Relaxed crystal structures

BaMgSi (P4/nmm), relaxed in r2SCAN:
{"group": "P4/nmm", "origin": 2, "cell": {"a": 4.651, "c": 7.87}, "sites": [["Ba", "2c", 0.25, 0.25, 0.3381], ["Mg", "2a", 0.75, 0.25, 0], ["Si", "2c", 0.25, 0.25, 0.7976]]}

CaMgSi (P4/nmm), relaxed in r2SCAN:
{"group": "P4/nmm", "origin": 2, "cell": {"a": 4.381, "c": 7.282}, "sites": [["Ca", "2c", 0.25, 0.25, 0.3455], ["Mg", "2a", 0.75, 0.25, 0], ["Si", "2c", 0.25, 0.25, 0.7692]]}

Li3Mg5GeSb3 (R3m), relaxed in r2SCAN:
{"group": "R3m", "cell": {"a": 4.631, "c": 45.685}, "sites": [["Li", "3a", 0, 0, 0], ["Li", "3a", 0, 0, 0.2479], ["Li", "3a", 0, 0, 0.4966], ["Mg", "3a", 0, 0, 0.1192], ["Mg", "3a", 0, 0, 0.373], ["Mg", "3a", 0, 0, 0.6229], ["Mg", "3a", 0, 0, 0.7439], ["Mg", "3a", 0, 0, 0.8721], ["Ge", "3a", 0, 0, 0.0598], ["Sb", "3a", 0, 0, 0.3103], ["Sb", "3a", 0, 0, 0.5595], ["Sb", "3a", 0, 0, 0.8088]]}

Sm3Mg2Al (P-3m1), relaxed in r2SCAN:
{"group": "P-3m1", "cell": {"a": 5.352, "c": 6.547}, "sites": [["Sm", "1a", 0, 0, 0], ["Sm", "2d", "1/3", "2/3", 0.3411], ["Mg", "2d", "1/3", "2/3", 0.8431], ["Al", "1b", 0, 0, 0.5]]}

Sm3Mg2Al (P4/mmm), relaxed in r2SCAN:
{"group": "P4/mmm", "cell": {"a": 3.75, "c": 11.668}, "sites": [["Al", "1a", 0, 0, 0], ["Mg", "2g", 0, 0, 0.3292], ["Sm", "2h", 0.5, 0.5, 0.153], ["Sm", "1d", 0.5, 0.5, 0.5]]}

ScMgIn (P63/mmc), relaxed in r2SCAN:
{"group": "P6_3/mmc", "cell": {"a": 5, "c": 6.114}, "sites": [["Sc", "2c", "1/3", "2/3", 0.25], ["Mg", "2a", 0, 0, 0], ["In", "2d", "1/3", "2/3", 0.75]]}

ScMgIn (P-62m), relaxed in r2SCAN:
{"group": "P-62m", "cell": {"a": 7.27, "c": 4.488}, "sites": [["Sc", "3f", 0.5625, 0, 0], ["Mg", "3g", 0.2432, 0, 0.5], ["In", "2d", "1/3", "2/3", 0.5], ["In", "1a", 0, 0, 0]]}

Mg2Sn (P-62m), relaxed in r2SCAN:
{"group": "P-62m", "cell": {"a": 7.531, "c": 4.339}, "sites": [["Mg", "3f", 0.5963, 0, 0], ["Mg", "3g", 0.2564, 0, 0.5], ["Sn", "2d", "1/3", "2/3", 0.5], ["Sn", "1a", 0, 0, 0]]}
